Relaxed structures from a DFT study of a free-standing 0.43 nm diameter [100] nanowire of NiSi2 (Fm-3m); 6 atoms per repeat

They can include metastable forms, forms that only their symmetry keeps from distorting, and reference structures, such as a clean host or a free molecule. Many lattices were held, and may come from another functional.

A wire (2 Ni and 4 Si atoms), relaxed in PBEsol:
6
Lattice="5.3831 0 0 0 13.7 0 0 -6.85 11.8645" pbc="T F F"
Si 4.022 4.21 4.794
Ni 5.336 2.42 4.943
Si 0.821 4.521 5.568
Ni 2.702 4.004 6.547
Si 1.366 2.258 6.656
Si 4.626 3.137 7.085

A wire (2 Ni and 4 Si atoms), relaxed in PBEsol:
6
Lattice="5.3831 0 0 0 13.7 0 0 -6.85 11.8645" pbc="T F F"
Ni 0 2.51 5.018
Si 1.346 4.31 5.048
Si 4.038 4.31 5.048
Si 1.346 2.54 6.817
Si 4.037 2.54 6.817
Ni 2.692 4.34 6.847

A wire (2 Ni and 4 Si atoms), relaxed in r2SCAN:
6
Lattice="5.3831 0 0 0 13.7 0 0 -6.85 11.8645" pbc="T F F"
Si 4.055 4.228 4.803
Ni 5.336 2.414 4.927
Si 0.822 4.5 5.583
Ni 2.703 3.99 6.535
Si 1.331 2.264 6.671
Si 4.626 3.154 7.074
